Relaxed structures from a DFT study of Ti on Si's site at the double Shockley stacking fault (6,2) on (0001) in SiC (P63mc); 4H polytype

They can include metastable forms, forms that only their symmetry keeps from distorting, and reference structures, such as a clean host or a free molecule. Many lattices were held, and may come from another functional. Learned potentials proposed many of the starting structures, and made any amorphous part.

A periodic cell with the fault and a point defect at one site (144 C, 143 Si and 1 Ti atoms), relaxed in r2SCAN:
288
Lattice="9.2277 -5.3276 0 0 10.6552 0 -1.538 0.8879 30.1994" pbc="T T T"
Si 4.614 -2.664 0.008
Si 7.69 -2.664 0.008
Si 0 0 0.008
Si 3.076 0 0.007
Si 6.152 0 0.007
Si 1.538 2.664 0.007
Si 4.614 2.664 0.008
Si 7.69 2.664 0.007
Si 0 5.328 0.007
Si 3.076 5.328 0.008
Si 6.152 5.328 0.008
Si 1.538 7.991 0.008
C 4.615 -2.664 1.893
C 7.691 -2.664 1.893
C 0.001 -0.001 1.893
C 3.077 -0.001 1.893
C 6.153 -0.001 1.893
C 1.539 2.663 1.893
C 4.615 2.663 1.893
C 7.691 2.663 1.893
C 0.001 5.327 1.893
C 3.077 5.327 1.893
C 6.153 5.327 1.893
C 1.539 7.991 1.893
Si 7.691 -4.44 2.524
Si 3.077 -1.776 2.524
Si 6.153 -1.777 2.524
Si 1.539 0.887 2.524
Si 4.615 0.887 2.524
Si 7.691 0.887 2.524
Si 0.001 3.551 2.524
Si 3.077 3.551 2.524
Si 6.153 3.551 2.524
Si 1.539 6.215 2.524
Si 4.615 6.215 2.524
Si 0.001 8.879 2.524
C 7.691 -4.441 4.415
C 3.077 -1.777 4.415
C 6.153 -1.777 4.415
C 1.539 0.887 4.415
C 4.615 0.887 4.415
C 7.691 0.887 4.415
C 0.001 3.551 4.415
C 3.077 3.551 4.415
C 6.153 3.551 4.415
C 1.539 6.215 4.415
C 4.615 6.214 4.415
C 0.001 8.879 4.415
Si 4.615 -2.665 5.039
Si 7.691 -2.665 5.039
Si 0.001 -0.001 5.039
Si 3.077 -0.001 5.039
Si 6.153 -0.001 5.039
Si 1.539 2.663 5.039
Si 4.615 2.663 5.039
Si 7.69 2.663 5.039
Si 0.001 5.327 5.039
Si 3.077 5.327 5.039
Si 6.153 5.327 5.039
Si 1.539 7.991 5.039
C 7.69 -2.664 6.924
C 0 -0.001 6.924
C 3.077 -0.001 6.924
C 6.153 0 6.924
C 1.538 2.663 6.924
C 4.614 2.662 6.924
C 7.689 2.663 6.924
C 0 5.328 6.924
C 3.076 5.327 6.924
C 6.151 5.326 6.924
C 1.539 7.991 6.923
C 4.614 7.99 6.924
Si 6.152 -3.553 7.555
Si 1.538 -0.889 7.555
Si 4.616 -0.89 7.554
Si 7.69 -0.888 7.555
Si 0 1.775 7.556
Si 3.077 1.775 7.555
Si 6.152 1.775 7.556
Si 1.538 4.439 7.555
Si 4.613 4.438 7.554
Si 7.69 4.439 7.555
Si 0 7.105 7.554
Si 3.076 7.103 7.556
C 1.539 -0.889 9.447
C 4.618 -0.891 9.444
C 7.69 -0.888 9.447
C 0 1.775 9.448
C 3.076 1.774 9.447
C 6.152 1.775 9.449
C 1.537 4.44 9.447
C 4.61 4.437 9.445
C 7.689 4.439 9.447
C 0 7.107 9.445
C 3.076 7.103 9.449
C 6.152 7.102 9.447
Si 7.689 -2.664 10.071
Si 3.081 -0.004 10.066
Si 6.153 -0.001 10.074
Si 1.539 2.663 10.071
Si 4.613 2.662 10.074
Si 7.69 2.664 10.074
Si 0 5.332 10.066
Si 3.075 5.326 10.074
Si 6.147 5.324 10.066
Si 1.538 7.992 10.073
Si 4.615 7.99 10.074
Si 0 10.654 10.071
C 3.086 -0.007 11.946
C 0 5.338 11.947
C 6.142 5.321 11.947
C 7.689 -2.664 11.959
C 6.154 -0.002 11.962
C 1.538 2.663 11.959
C 4.612 2.661 11.962
C 7.689 2.665 11.962
C 3.074 5.326 11.962
C 1.539 7.993 11.962
C 4.616 7.989 11.962
C 0 10.654 11.959
Si 3.079 -1.778 12.589
Si 6.153 -1.777 12.59
Si 1.55 0.88 12.572
Si 4.617 0.885 12.589
Si 7.69 0.891 12.589
Si 6.149 3.549 12.589
Si 0 3.565 12.572
Si 3.075 3.55 12.59
Si 1.538 6.218 12.589
Si 4.611 6.213 12.589
Si 7.678 6.208 12.572
Si 0 8.879 12.59
C 1.63 0.834 14.439
C 0 3.658 14.439
C 7.597 6.161 14.439
C 6.152 -1.777 14.479
C 4.628 0.884 14.479
C 7.685 0.901 14.479
C 6.143 3.54 14.479
C 3.076 3.551 14.479
C 1.543 6.229 14.479
C 4.6 6.212 14.479
C 0 8.878 14.479
C 3.086 8.867 14.479
Si 4.615 -0.89 15.107
Si 7.681 -0.871 15.106
Ti -0.001 1.776 15.109
Si 3.096 1.774 15.106
Si 6.152 1.775 15.108
Si 4.613 4.438 15.107
Si 7.679 4.422 15.106
Si 1.547 4.457 15.106
Si 0 7.104 15.107
Si 3.076 7.103 15.108
Si 6.132 7.101 15.106
Si 1.549 9.75 15.106
C 4.614 -0.889 16.996
C 7.689 -0.888 16.997
C 3.078 1.776 16.998
C 6.152 1.775 16.997
C 1.54 4.44 16.997
C 4.615 4.439 16.996
C 7.69 4.436 16.998
C 0 7.102 16.996
C 3.076 7.103 16.997
C 6.15 7.103 16.998
C 1.539 9.764 16.997
C 0 1.775 17.115
Si 4.612 -2.664 17.626
Si 7.68 -2.659 17.644
Si 3.076 -0.001 17.624
Si 6.15 0 17.626
Si 1.548 2.669 17.644
Si 4.616 2.664 17.626
Si 7.69 2.66 17.626
Si 0 5.326 17.624
Si 3.078 5.328 17.626
Si 6.153 5.327 17.624
Si 1.538 7.988 17.626
Si 0 10.643 17.644
C 4.612 -2.663 19.514
C 7.68 -2.659 19.53
C 3.075 0 19.513
C 6.15 0 19.514
C 1.548 2.669 19.529
C 4.616 2.664 19.514
C 7.69 2.661 19.514
C 0 5.326 19.512
C 3.078 5.328 19.514
C 6.153 5.327 19.512
C 1.538 7.989 19.514
C 0 10.644 19.529
Si 6.146 -1.773 20.147
Si 1.539 0.887 20.144
Si 4.613 0.889 20.14
Si 7.689 0.886 20.14
Si 0 3.552 20.144
Si 3.082 3.554 20.147
Si 6.153 3.551 20.14
Si 1.539 6.213 20.14
Si 4.615 6.216 20.14
Si 7.689 6.215 20.144
Si 0 8.872 20.148
Si 3.074 8.879 20.14
C 7.689 -4.44 22.029
C 3.074 -1.776 22.026
C 6.148 -1.774 22.032
C 1.538 0.888 22.03
C 4.613 0.889 22.027
C 7.689 0.887 22.026
C -0.001 3.552 22.03
C 3.079 3.554 22.032
C 6.152 3.552 22.026
C 1.537 6.215 22.026
C 4.614 6.216 22.026
C -0.001 8.876 22.032
Si 6.151 -3.551 22.659
Si 4.611 -0.887 22.66
Si 7.688 -0.888 22.659
Si -0.001 1.776 22.659
Si 3.076 1.777 22.659
Si 6.151 1.776 22.657
Si 1.538 4.44 22.659
Si 4.615 4.441 22.66
Si 7.69 4.439 22.659
Si -0.001 7.101 22.66
Si 3.075 7.103 22.657
Si 1.537 9.767 22.659
C 6.151 1.776 24.55
C 3.075 7.104 24.55
C 6.151 -3.551 24.551
C 1.537 -0.888 24.551
C 4.612 -0.887 24.551
C 7.689 -0.888 24.551
C 0 1.776 24.551
C 3.076 1.776 24.551
C 1.538 4.44 24.551
C 4.615 4.441 24.551
C 7.689 4.44 24.551
C 0 7.103 24.551
Si 7.689 -4.439 25.175
Si 3.075 -1.776 25.175
Si 6.151 -1.775 25.175
Si 1.538 0.888 25.175
Si 4.614 0.888 25.175
Si 7.689 0.888 25.175
Si 0 3.552 25.175
Si 3.076 3.552 25.175
Si 6.152 3.552 25.175
Si 1.538 6.215 25.175
Si 4.614 6.216 25.175
Si 0 8.879 25.175
C 7.69 -4.439 27.06
C 3.076 -1.776 27.06
C 6.152 -1.776 27.06
C 1.538 0.888 27.06
C 4.614 0.888 27.06
C 7.689 0.888 27.06
C 0 3.552 27.06
C 3.076 3.552 27.06
C 6.152 3.552 27.06
C 1.538 6.216 27.06
C 4.614 6.216 27.06
C 0 8.879 27.06
Si 4.614 -2.663 27.691
Si 7.69 -2.663 27.691
Si 0 0 27.691
Si 3.076 0 27.691
Si 6.152 0 27.691
Si 1.538 2.664 27.691
Si 4.614 2.664 27.692
Si 7.69 2.664 27.691
Si 0 5.328 27.691
Si 3.076 5.328 27.692
Si 6.152 5.328 27.691
Si 1.538 7.992 27.692
C 4.614 -2.664 29.583
C 7.69 -2.664 29.583
C 0 0 29.583
C 3.076 0 29.583
C 6.152 0 29.583
C 1.538 2.664 29.583
C 4.614 2.664 29.583
C 7.69 2.664 29.583
C 0 5.328 29.583
C 3.076 5.328 29.583
C 6.152 5.328 29.583
C 1.538 7.991 29.583

A periodic cell with the fault and a point defect at one site (144 C, 143 Si and 1 Ti atoms), relaxed in r2SCAN:
288
Lattice="9.2277 -5.3276 0 0 10.6552 0 -1.538 0.8879 30.1994" pbc="T T T"
Si 4.614 -2.663 0.009
Si 7.69 -2.663 0.009
Si 0 0 0.009
Si 3.076 0 0.009
Si 6.152 0 0.008
Si 1.538 2.664 0.009
Si 4.614 2.664 0.008
Si 7.69 2.664 0.009
Si 0 5.328 0.009
Si 3.076 5.328 0.009
Si 6.152 5.328 0.009
Si 1.538 7.992 0.009
C 4.615 -2.664 1.894
C 7.691 -2.664 1.894
C 0.001 0 1.894
C 3.077 0 1.894
C 6.153 0 1.894
C 1.539 2.663 1.894
C 4.615 2.663 1.894
C 7.691 2.663 1.894
C 0.001 5.327 1.894
C 3.077 5.327 1.894
C 6.153 5.327 1.894
C 1.539 7.991 1.894
Si 7.691 -4.44 2.525
Si 3.077 -1.776 2.525
Si 6.153 -1.776 2.525
Si 1.539 0.888 2.525
Si 4.615 0.888 2.525
Si 7.691 0.888 2.525
Si 0.001 3.551 2.525
Si 3.077 3.551 2.525
Si 6.153 3.551 2.525
Si 1.539 6.215 2.525
Si 4.615 6.215 2.525
Si 0.001 8.879 2.525
C 7.691 -4.44 4.416
C 3.077 -1.777 4.416
C 6.153 -1.777 4.416
C 1.539 0.887 4.416
C 4.615 0.887 4.416
C 7.691 0.887 4.416
C 0.001 3.551 4.417
C 3.077 3.551 4.417
C 6.153 3.551 4.416
C 1.539 6.215 4.416
C 4.615 6.215 4.416
C 0.001 8.879 4.416
Si 4.615 -2.664 5.04
Si 7.691 -2.665 5.04
Si 0.001 -0.001 5.04
Si 3.077 -0.001 5.04
Si 6.153 -0.001 5.04
Si 1.539 2.663 5.04
Si 4.615 2.663 5.04
Si 7.691 2.663 5.04
Si 0.001 5.327 5.04
Si 3.077 5.327 5.04
Si 6.153 5.327 5.04
Si 1.539 7.991 5.04
C 4.615 -2.665 6.925
C 7.69 -2.665 6.925
C 0 -0.001 6.925
C 3.077 -0.001 6.925
C 6.153 -0.001 6.926
C 1.539 2.663 6.926
C 4.615 2.663 6.925
C 7.691 2.663 6.925
C 0.001 5.327 6.925
C 3.076 5.327 6.925
C 6.152 5.327 6.925
C 1.539 7.991 6.925
Si 6.152 -3.553 7.557
Si 1.539 -0.888 7.556
Si 4.615 -0.889 7.557
Si 7.691 -0.889 7.556
Si 0.001 1.775 7.557
Si 3.077 1.775 7.557
Si 6.153 1.775 7.557
Si 1.539 4.439 7.557
Si 4.614 4.439 7.556
Si 7.69 4.439 7.557
Si 0.001 7.103 7.557
Si 3.077 7.103 7.557
C 1.538 -0.888 9.447
C 4.615 -0.889 9.449
C 7.691 -0.89 9.447
C 0.001 1.775 9.448
C 3.076 1.775 9.448
C 6.153 1.775 9.449
C 1.538 4.439 9.448
C 4.614 4.438 9.447
C 7.69 4.438 9.449
C 0.001 7.103 9.449
C 3.076 7.103 9.449
C 6.152 7.102 9.449
Si 4.614 -2.665 10.074
Si 7.69 -2.665 10.072
Si 0 -0.001 10.072
Si 3.077 -0.001 10.072
Si 6.154 -0.002 10.072
Si 1.538 2.663 10.073
Si 4.615 2.663 10.072
Si 7.69 2.663 10.074
Si 0.001 5.327 10.072
Si 3.077 5.327 10.072
Si 6.151 5.326 10.072
Si 1.539 7.992 10.072
C 4.614 -2.665 11.962
C 7.69 -2.666 11.958
C 3.077 -0.001 11.958
C 6.156 -0.004 11.956
C 1.538 2.663 11.96
C 4.615 2.662 11.959
C 7.69 2.662 11.962
C 0.001 5.327 11.958
C 3.076 5.327 11.958
C 6.148 5.324 11.957
C 1.538 7.995 11.957
C 0 10.654 11.958
Si 3.077 -1.776 12.588
Si 6.153 -1.778 12.588
Si 1.538 0.886 12.585
Si 4.619 0.884 12.58
Si 7.692 0.886 12.588
Si 6.151 3.55 12.588
Si 0 3.551 12.585
Si 3.077 3.551 12.585
Si 1.538 6.22 12.58
Si 4.613 6.214 12.588
Si 7.685 6.211 12.58
Si 0 8.879 12.588
C 3.077 -1.775 14.476
C 6.155 -1.779 14.476
C 1.539 0.886 14.473
C 4.625 0.881 14.461
C 7.693 0.886 14.476
C 6.151 3.548 14.476
C 0 3.551 14.473
C 3.077 3.551 14.473
C 1.539 6.226 14.461
C 4.612 6.213 14.476
C 7.681 6.208 14.461
C 0 8.881 14.476
Si 1.539 -0.888 15.104
Si 4.618 -0.891 15.103
Si 7.691 -0.89 15.104
Si -0.011 1.768 15.086
Si 3.089 1.768 15.086
Si 6.156 1.772 15.103
Si 4.614 4.438 15.104
Si 7.687 4.437 15.103
Si 1.539 4.452 15.086
Si 0.001 7.106 15.103
Si 3.076 7.105 15.103
Si 6.15 7.1 15.103
C 1.539 -0.889 16.993
C 4.624 -0.901 16.993
C 7.691 -0.889 16.993
C -0.091 1.721 16.953
C 3.169 1.722 16.953
C 6.167 1.771 16.993
C 4.615 4.438 16.993
C 7.681 4.427 16.993
C 1.539 4.544 16.953
C -0.004 7.116 16.993
C 3.081 7.116 16.993
C 6.138 7.099 16.993
Si 4.615 -2.665 17.622
Si 7.67 -2.667 17.62
Si 3.088 -0.018 17.62
Si 6.154 -0.002 17.621
Ti 1.538 2.662 17.624
Si 4.635 2.661 17.62
Si 7.691 2.662 17.622
Si -0.008 5.344 17.62
Si 3.086 5.344 17.621
Si 6.152 5.326 17.621
Si 1.539 7.991 17.621
Si -0.01 10.637 17.62
C 4.614 -2.665 19.512
C 7.688 -2.664 19.511
C 3.077 -0.003 19.512
C 6.152 0 19.51
C 4.616 2.664 19.511
C 7.69 2.663 19.512
C -0.001 5.328 19.511
C 3.078 5.328 19.512
C 6.153 5.327 19.51
C 1.538 7.99 19.51
C 0 10.652 19.512
C 1.538 2.663 19.629
Si 7.69 -4.44 20.138
Si 6.15 -1.775 20.139
Si 4.614 0.887 20.138
Si 7.688 0.889 20.139
Si 6.154 3.552 20.139
Si 1.538 6.215 20.138
Si 4.616 6.216 20.139
Si 0 8.876 20.139
Si 3.076 8.876 20.139
Si 1.538 0.876 20.158
Si -0.01 3.557 20.158
Si 3.086 3.557 20.158
C 7.69 -4.439 22.025
C 6.15 -1.774 22.026
C 1.538 0.877 22.042
C 4.613 0.888 22.025
C 7.688 0.888 22.026
C -0.01 3.557 22.042
C 3.085 3.557 22.042
C 6.153 3.553 22.027
C 1.538 6.215 22.025
C 4.615 6.216 22.026
C 0 8.878 22.027
C 3.075 8.877 22.027
Si 6.152 -3.55 22.658
Si 4.612 -0.888 22.657
Si 7.684 -0.885 22.665
Si -0.001 1.775 22.662
Si 3.076 1.775 22.662
Si 6.151 1.777 22.658
Si 1.538 4.44 22.662
Si 4.619 4.443 22.665
Si 7.691 4.44 22.658
Si -0.001 7.102 22.658
Si 3.076 7.102 22.658
Si 1.538 9.761 22.665
C 6.152 -3.55 24.55
C 4.612 -0.888 24.55
C 7.686 -0.886 24.555
C -0.001 1.776 24.553
C 3.076 1.776 24.553
C 6.151 1.777 24.55
C 1.537 4.44 24.553
C 4.616 4.442 24.555
C 7.69 4.44 24.55
C -0.001 7.103 24.55
C 3.076 7.103 24.55
C 1.537 9.764 24.555
Si 7.689 -4.439 25.175
Si 6.15 -1.775 25.176
Si 1.538 0.887 25.176
Si 4.614 0.888 25.175
Si 7.688 0.889 25.176
Si -0.001 3.553 25.176
Si 3.077 3.553 25.176
Si 6.153 3.552 25.177
Si 1.538 6.216 25.175
Si 4.615 6.217 25.177
Si -0.001 8.878 25.177
Si 3.076 8.878 25.177
C 7.689 -4.439 27.061
C 3.076 -1.776 27.062
C 6.151 -1.776 27.062
C 1.538 0.888 27.061
C 4.614 0.888 27.061
C 7.689 0.889 27.062
C 0 3.552 27.061
C 3.076 3.552 27.061
C 6.152 3.552 27.062
C 1.538 6.216 27.061
C 4.614 6.217 27.062
C -0.001 8.879 27.062
Si 4.614 -2.663 27.694
Si 7.69 -2.663 27.692
Si 0 0 27.692
Si 3.076 0 27.692
Si 6.152 0.001 27.693
Si 1.538 2.664 27.692
Si 4.614 2.664 27.692
Si 7.69 2.664 27.694
Si 0 5.328 27.692
Si 3.076 5.328 27.692
Si 6.152 5.328 27.693
Si 1.538 7.992 27.693
C 4.614 -2.663 29.585
C 7.69 -2.663 29.584
C 0 0 29.584
C 3.076 0 29.584
C 6.152 0 29.584
C 1.538 2.664 29.584
C 4.614 2.664 29.584
C 7.69 2.664 29.585
C 0 5.328 29.584
C 3.076 5.328 29.584
C 6.152 5.328 29.584
C 1.538 7.992 29.584

A periodic cell with the fault and a point defect at one site (144 C, 143 Si and 1 Ti atoms), relaxed in r2SCAN:
288
Lattice="9.2277 -5.3276 0 0 10.6552 0 -1.538 0.8879 30.1994" pbc="T T T"
Si 4.614 -2.664 0.006
Si 7.69 -2.664 0.006
Si 0 0 0.006
Si 3.076 0 0.006
Si 6.152 0 0.006
Si 1.538 2.663 0.006
Si 4.614 2.663 0.006
Si 7.69 2.664 0.006
Si 0 5.327 0.006
Si 3.076 5.327 0.006
Si 6.152 5.327 0.006
Si 1.538 7.991 0.006
C 4.614 -2.664 1.891
C 7.69 -2.665 1.892
C 0.001 -0.001 1.892
C 3.076 -0.001 1.892
C 6.152 -0.001 1.891
C 1.539 2.663 1.892
C 4.614 2.663 1.892
C 7.69 2.663 1.891
C 0.001 5.327 1.891
C 3.076 5.327 1.891
C 6.153 5.327 1.891
C 1.539 7.991 1.892
Si 7.69 -4.44 2.523
Si 3.076 -1.777 2.523
Si 6.152 -1.777 2.522
Si 1.539 0.887 2.523
Si 4.614 0.887 2.523
Si 7.69 0.887 2.521
Si 0.001 3.551 2.523
Si 3.076 3.551 2.523
Si 6.152 3.551 2.522
Si 1.539 6.215 2.522
Si 4.614 6.215 2.521
Si 0.001 8.879 2.523
C 7.69 -4.44 4.414
C 3.077 -1.777 4.414
C 6.152 -1.777 4.414
C 1.539 0.887 4.415
C 4.615 0.887 4.414
C 7.69 0.887 4.412
C 0.001 3.551 4.414
C 3.077 3.551 4.414
C 6.152 3.551 4.414
C 1.539 6.215 4.414
C 4.614 6.215 4.412
C 0.001 8.878 4.414
Si 7.69 -2.664 5.038
Si 0 -0.001 5.038
Si 3.077 -0.001 5.038
Si 6.153 0 5.037
Si 1.538 2.663 5.038
Si 4.615 2.663 5.038
Si 7.69 2.662 5.037
Si 0 5.328 5.037
Si 3.077 5.327 5.037
Si 6.151 5.327 5.037
Si 1.539 7.99 5.038
Si 4.615 7.989 5.037
C 7.689 -2.664 6.923
C 3.077 -0.001 6.924
C 6.154 0 6.921
C 1.538 2.665 6.924
C 4.614 2.663 6.924
C 7.689 2.661 6.921
C -0.001 5.329 6.921
C 3.077 5.329 6.921
C 6.15 5.327 6.921
C 1.538 7.99 6.923
C 4.615 7.989 6.921
C -0.001 10.654 6.924
Si 4.619 -0.891 7.549
Si 1.538 4.445 7.549
Si 7.685 4.436 7.549
Si 7.691 -0.888 7.556
Si -0.001 1.776 7.554
Si 3.077 1.776 7.554
Si 6.151 1.774 7.556
Si 4.613 4.439 7.556
Si -0.001 7.104 7.556
Si 3.077 7.104 7.556
Si 6.152 7.102 7.556
Si 1.538 9.766 7.554
C 1.538 -0.889 9.447
C 4.624 -0.894 9.435
C 7.692 -0.889 9.449
C 0 1.776 9.447
C 3.076 1.776 9.447
C 6.15 1.773 9.449
C 4.611 4.439 9.449
C 7.679 4.433 9.435
C 1.538 4.451 9.435
C -0.001 7.106 9.449
C 3.077 7.106 9.449
C 6.154 7.101 9.449
Si 4.617 -2.666 10.075
Si 7.69 -2.665 10.076
Si 3.088 -0.007 10.058
Si 6.155 -0.003 10.075
Si 1.538 2.677 10.058
Si 4.613 2.663 10.075
Si 7.686 2.662 10.075
Si 0 5.331 10.075
Si 3.076 5.331 10.075
Si 6.149 5.325 10.075
Si 1.538 7.992 10.075
Si -0.012 10.648 10.058
C 3.168 -0.054 11.925
C 1.538 2.77 11.925
C -0.093 10.601 11.925
C 7.69 -2.664 11.964
C 6.166 -0.003 11.964
C 4.614 2.663 11.964
C 7.68 2.652 11.964
C -0.005 5.341 11.964
C 3.08 5.341 11.964
C 6.137 5.324 11.964
C 1.538 7.991 11.964
C 4.624 7.98 11.964
Si 6.153 -1.777 12.593
Ti 1.537 0.887 12.594
Si 4.634 0.886 12.592
Si 7.689 0.887 12.594
Si -0.009 3.569 12.592
Si 3.084 3.569 12.592
Si 6.151 3.551 12.593
Si 1.538 6.216 12.593
Si 4.614 6.215 12.594
Si 7.669 6.214 12.592
Si -0.012 8.862 12.592
Si 3.087 8.862 12.592
C 7.688 -4.439 14.483
C 6.151 -1.776 14.482
C 4.616 0.888 14.483
C 7.69 0.887 14.483
C -0.002 3.552 14.483
C 3.078 3.553 14.483
C 6.152 3.551 14.482
C 1.538 6.214 14.482
C 4.614 6.215 14.483
C 0 8.877 14.483
C 3.076 8.877 14.483
C 1.538 0.887 14.6
Si 6.15 -3.551 15.112
Si 4.614 -0.888 15.11
Si 7.688 -0.887 15.112
Si -0.01 1.781 15.13
Si 3.086 1.781 15.13
Si 6.154 1.776 15.112
Si 1.538 4.439 15.11
Si 4.616 4.44 15.111
Si 7.69 4.439 15.11
Si 0 7.101 15.111
Si 3.076 7.101 15.111
Si 1.538 9.755 15.129
C 6.151 -3.551 17
C 4.613 -0.888 16.998
C 7.688 -0.888 17
C -0.009 1.781 17.015
C 3.086 1.781 17.015
C 6.154 1.777 17
C 1.538 4.438 16.998
C 4.616 4.44 17
C 7.691 4.44 16.998
C 0.001 7.101 17
C 3.076 7.101 17
C 1.538 9.756 17.015
Si 7.684 -2.661 17.634
Si 3.077 -0.001 17.63
Si 6.151 0.001 17.626
Si 1.538 2.664 17.63
Si 4.62 2.666 17.634
Si 7.692 2.663 17.626
Si 0 5.326 17.626
Si 3.077 5.326 17.626
Si 6.153 5.328 17.626
Si 1.538 7.984 17.634
Si 4.612 7.991 17.626
Si 0 10.654 17.63
C 4.613 -2.664 19.513
C 7.686 -2.662 19.519
C 0 -0.001 19.516
C 3.076 -0.001 19.516
C 6.151 0 19.513
C 1.538 2.664 19.516
C 4.617 2.665 19.519
C 7.691 2.664 19.513
C 0 5.326 19.513
C 3.076 5.326 19.513
C 6.153 5.328 19.513
C 1.538 7.987 19.519
Si 7.689 -4.439 20.141
Si 6.15 -1.775 20.142
Si 1.538 0.888 20.141
Si 4.614 0.888 20.141
Si 7.69 0.888 20.139
Si -0.001 3.551 20.141
Si 3.077 3.551 20.141
Si 6.154 3.553 20.142
Si 1.538 6.213 20.142
Si 4.614 6.215 20.139
Si 0 8.878 20.141
Si 3.075 8.878 20.141
C 7.689 -4.439 22.027
C 3.075 -1.776 22.027
C 6.15 -1.775 22.027
C 1.537 0.888 22.027
C 4.613 0.888 22.027
C 7.689 0.888 22.025
C -0.001 3.552 22.027
C 3.075 3.552 22.027
C 6.152 3.553 22.027
C 1.537 6.214 22.027
C 4.613 6.216 22.025
C -0.001 8.879 22.027
Si 6.151 -3.551 22.657
Si 1.537 -0.888 22.657
Si 4.612 -0.888 22.658
Si 7.689 -0.888 22.657
Si -0.001 1.776 22.657
Si 3.075 1.776 22.657
Si 6.151 1.776 22.657
Si 1.537 4.439 22.658
Si 4.613 4.44 22.657
Si 7.689 4.44 22.658
Si -0.001 7.103 22.657
Si 3.075 7.103 22.657
C 6.151 -3.552 24.549
C 1.537 -0.888 24.549
C 4.613 -0.888 24.55
C 7.689 -0.888 24.549
C -0.001 1.776 24.549
C 3.075 1.776 24.549
C 6.151 1.776 24.549
C 1.537 4.439 24.55
C 4.613 4.44 24.549
C 7.689 4.44 24.55
C -0.001 7.103 24.549
C 3.075 7.103 24.549
Si 7.689 -4.439 25.173
Si 3.075 -1.776 25.173
Si 6.151 -1.776 25.173
Si 1.537 0.888 25.173
Si 4.613 0.888 25.173
Si 7.689 0.888 25.173
Si -0.001 3.552 25.173
Si 3.075 3.552 25.173
Si 6.151 3.552 25.173
Si 1.537 6.215 25.173
Si 4.613 6.216 25.173
Si -0.001 8.879 25.173
C 7.689 -4.439 27.059
C 3.075 -1.776 27.059
C 6.151 -1.776 27.059
C 1.537 0.888 27.059
C 4.613 0.888 27.059
C 7.689 0.888 27.059
C -0.001 3.552 27.059
C 3.075 3.552 27.059
C 6.151 3.552 27.059
C 1.537 6.216 27.059
C 4.613 6.216 27.059
C -0.001 8.879 27.059
Si 4.613 -2.664 27.69
Si 7.689 -2.664 27.69
Si -0.001 0 27.69
Si 3.075 0 27.69
Si 6.151 0 27.69
Si 1.537 2.664 27.69
Si 4.613 2.664 27.69
Si 7.689 2.664 27.69
Si -0.001 5.328 27.69
Si 3.075 5.328 27.69
Si 6.151 5.328 27.69
Si 1.537 7.991 27.69
C 4.614 -2.664 29.581
C 7.69 -2.664 29.582
C 0 0 29.582
C 3.076 0 29.581
C 6.152 0 29.581
C 1.538 2.664 29.582
C 4.614 2.664 29.581
C 7.69 2.663 29.581
C 0 5.327 29.581
C 3.076 5.327 29.581
C 6.152 5.327 29.581
C 1.538 7.991 29.581
